Relaxed point defects in HfNiBi (Pmma)

Each is one defect in a periodic cell, named by the atoms that it adds and removes. Nearby atoms may have rearranged, and its site needn't be the most stable one. Unless it was free, the lattice is the bulk crystal's, which may come from another functional.

One Hf vacancy (Bi16Hf15Ni16), relaxed in r2SCAN:
47
Lattice="-8.0434 -6.5084 0 0 6.5084 10.2829 -16.0868 13.0167 20.5659" pbc="T T T"
Bi -4.986 -1.677 3.416
Bi -0.963 1.676 3.355
Bi -11.053 -1.626 6.873
Bi -7.038 1.654 6.85
Hf -13.162 0 8.876
Hf -8.917 0 8.88
Hf -9.148 3.258 8.894
Hf -4.928 3.258 8.894
Ni -7.038 1.786 9.543
Ni -11.058 1.446 9.576
Ni -7.038 4.784 9.594
Ni -3.014 5.062 9.576
Ni -13.07 1.579 10.984
Ni -9.035 1.604 10.965
Ni -9.049 4.93 10.984
Ni -5.027 4.93 10.984
Hf -11.06 3.254 11.6
Hf -7.038 3.215 11.705
Hf -7.038 6.508 11.693
Hf -2.978 6.508 11.743
Bi -13.113 4.832 13.638
Bi -9.09 4.832 13.699
Bi -9.09 8.185 13.699
Bi -4.986 8.185 13.699
Bi -15.081 4.843 17.163
Bi -19.11 4.882 17.156
Bi -11.053 8.134 17.156
Bi -15.081 8.173 17.163
Hf -21.245 6.508 19.163
Hf -17.001 6.508 19.159
Hf -17.192 9.759 19.177
Hf -12.971 9.759 19.177
Ni -15.081 11.231 19.826
Ni -19.105 7.955 19.859
Ni -15.081 8.233 19.877
Ni -11.062 11.57 19.859
Ni -21.128 8.113 21.248
Ni -17.078 11.412 21.248
Ni -13.085 11.412 21.248
Ni -17.092 8.087 21.267
Hf -19.103 9.763 21.883
Hf -15.081 9.802 21.988
Hf -11.098 13.017 22.026
Bi -17.05 11.34 23.921
Bi -13.113 14.693 23.921
Bi -23.125 11.363 27.416
Bi -19.11 14.643 27.439

One Ni vacancy (Bi16Hf16Ni15), relaxed in r2SCAN:
47
Lattice="-8.0434 -6.5084 0 0 6.5084 10.2829 -16.0868 13.0167 20.5659" pbc="T T T"
Bi -5.039 -1.627 3.395
Bi -0.994 1.627 3.4
Bi -11.06 -1.627 6.888
Bi -7.038 1.627 6.874
Hf -13.126 -0.007 8.899
Hf -9.065 0.014 8.867
Hf -9.065 3.24 8.867
Hf -5.011 3.24 8.867
Ni -11.107 1.627 9.606
Ni -7.038 1.627 9.599
Ni -7.038 4.813 9.594
Ni -3.016 4.881 9.576
Ni -13.164 1.627 10.925
Ni -9.078 1.627 10.969
Ni -9.059 4.86 10.972
Ni -5.017 4.86 10.972
Hf -7.038 3.24 11.68
Hf -11.08 3.253 11.68
Hf -7.038 6.485 11.661
Hf -3.037 6.509 11.68
Bi -13.083 4.881 13.678
Bi -9.037 4.881 13.678
Bi -9.051 8.135 13.673
Bi -5.025 8.135 13.673
Bi -19.103 4.881 17.171
Bi -15.081 4.874 17.162
Bi -15.081 8.135 17.25
Bi -11.074 8.135 17.178
Hf -21.098 6.523 19.15
Hf -17.037 6.501 19.181
Hf -17.037 9.77 19.181
Hf -13.126 9.77 19.181
Ni -19.056 8.135 19.889
Ni -11.06 11.39 19.859
Ni -15.081 11.458 19.877
Ni -16.999 8.135 21.208
Ni -21.085 8.135 21.252
Ni -17.102 11.411 21.255
Ni -13.06 11.411 21.255
Hf -15.081 9.786 21.944
Hf -19.083 9.761 21.963
Hf -15.081 13.031 21.963
Hf -11.039 13.018 21.963
Bi -17.08 11.39 23.961
Bi -13.082 14.644 23.966
Bi -23.125 11.397 27.445
Bi -19.088 14.644 27.461

One Bi vacancy (Bi15Hf16Ni16), relaxed in r2SCAN:
47
Lattice="-8.0434 -6.5084 0 0 6.5084 10.2829 -16.0868 13.0167 20.5659" pbc="T T T"
Bi -5.052 -1.634 3.386
Bi -0.981 1.639 3.388
Bi -7.037 1.726 6.832
Bi -11.087 -1.609 6.866
Hf -13.207 0.032 8.846
Hf -8.91 -0.028 8.847
Hf -9.171 3.256 8.921
Hf -4.903 3.256 8.921
Ni -7.037 1.725 9.526
Ni -7.037 4.789 9.523
Ni -11.025 1.402 9.587
Ni -3.049 5.11 9.587
Ni -13.069 1.586 10.941
Ni -9.023 1.559 10.96
Ni -9.022 4.954 10.958
Ni -5.053 4.954 10.958
Hf -7.037 6.539 11.603
Hf -11.011 3.256 11.658
Hf -7.037 3.257 11.666
Hf -3.015 6.51 11.755
Bi -13.072 4.859 13.649
Bi -9.047 8.16 13.649
Bi -5.028 8.16 13.649
Bi -9.023 4.875 13.669
Bi -15.081 4.783 17.114
Bi -19.074 4.9 17.149
Bi -11.026 8.119 17.15
Hf -21.252 6.48 19.13
Hf -16.954 6.54 19.129
Hf -17.386 9.764 19.241
Hf -12.775 9.764 19.241
Ni -15.081 8.343 19.732
Ni -15.081 11.191 19.742
Ni -19.136 7.91 19.87
Ni -11.026 11.618 19.87
Ni -21.139 8.067 21.243
Ni -17.093 8.095 21.224
Ni -17.094 11.434 21.225
Ni -13.068 11.434 21.225
Hf -19.151 9.764 21.941
Hf -15.081 9.764 21.913
Hf -15.081 12.99 21.887
Hf -11.059 13.019 22.037
Bi -17.089 11.367 23.932
Bi -13.094 14.655 23.954
Bi -19.135 14.627 27.433
Bi -15.081 16.295 27.638
